Relaxed structures: In0.1875Ga0.8125As0.0625Sb0.9375/In0.1875Al0.8125As0.1875Sb0.8125 on GaSb(001)

Each layer is strained to the substrate's lattice, and an alloy is one quasirandom cell.

A superlattice of the two layers (Al19As5Ga20In9Sb43), relaxed in r2SCAN:
96
Lattice="8.6394 0 0 0 8.6394 0 0 0 37.1028" pbc="T T T"
Ga 0.014 4.201 0.746
In 0.026 0.103 0.768
Ga 4.303 4.308 0.806
Ga 4.286 0.007 0.856
Sb 2.159 4.279 2.317
Sb 6.478 4.294 2.286
Sb 6.411 0.004 2.398
Sb 2.221 0.008 2.482
Ga 2.194 2.209 3.928
Ga 6.441 2.184 3.881
Ga 2.166 6.401 3.905
Ga 6.471 6.437 3.856
Sb 8.629 2.255 5.358
Sb 4.342 6.438 5.446
Sb 8.617 6.362 5.39
Sb 4.326 2.183 5.464
Ga 4.31 8.638 6.95
In 0.026 0.005 6.959
Ga 4.404 4.304 7.022
Ga 8.561 4.288 7.027
As 6.468 4.233 8.41
Sb 6.394 0.092 8.526
Sb 2.18 4.32 8.499
Sb 2.256 8.634 8.611
Ga 6.444 2.301 9.974
In 6.448 6.352 9.978
Ga 2.195 2.2 10.079
Ga 2.2 6.438 10.084
Sb 8.613 2.279 11.51
Sb 4.345 2.209 11.617
Sb 0.064 6.377 11.591
Sb 4.266 6.459 11.698
In 8.615 0.027 13.146
Ga 4.331 0.03 13.157
Ga 0.01 4.31 13.199
Ga 4.312 4.314 13.204
Sb 2.175 4.314 14.725
Sb 6.466 4.325 14.724
Sb 2.24 0.011 14.759
Sb 6.387 0.001 14.8
Ga 2.185 2.175 16.248
Ga 6.448 2.183 16.285
Ga 2.203 6.47 16.268
Ga 6.435 6.461 16.298
Sb 0.02 2.23 17.733
Sb 0.011 6.419 17.743
Sb 4.291 2.168 17.825
Sb 4.306 6.487 17.897
In 0.044 0.012 19.396
Al 4.279 0.05 19.433
Al 0.027 4.319 19.35
Al 4.294 4.288 19.394
Sb 6.491 4.22 20.859
Sb 6.415 0.129 20.979
Sb 2.152 4.306 20.962
Sb 2.226 0.028 21.134
In 6.424 6.46 22.493
Al 2.068 2.233 22.639
Al 6.567 2.214 22.59
Al 2.199 6.425 22.566
As 8.614 2.292 24.013
Sb 4.341 2.207 24.089
Sb 0.047 6.368 24.074
Sb 4.259 6.449 24.237
In 0.003 0.105 25.517
Al 8.547 4.214 25.611
Al 4.315 0.059 25.651
Al 4.429 4.27 25.745
Sb 2.137 4.271 27.115
As 6.517 4.27 27.114
Sb 2.198 0.05 27.227
Sb 6.44 0.028 27.215
Al 6.477 6.336 28.545
Al 2.175 6.443 28.64
Al 2.063 2.203 28.749
Al 6.559 2.286 28.651
As 8.616 2.274 30.07
Sb 8.618 6.37 30.099
Sb 4.327 2.19 30.15
Sb 4.351 6.446 30.192
In 8.621 0.1 31.59
Al 0.01 4.197 31.623
Al 4.329 0.037 31.703
Al 4.308 4.28 31.746
Sb 6.51 4.183 33.196
Sb 2.198 0.036 33.3
Sb 6.43 0.133 33.287
Sb 2.129 4.27 33.25
Al 2.159 6.455 34.764
In 6.475 6.451 34.786
Al 2.075 2.176 34.896
Al 6.565 2.192 34.936
As 0.012 2.241 36.301
Sb 4.307 2.154 36.394
Sb 0.089 6.39 36.375
Sb 4.227 6.481 36.424
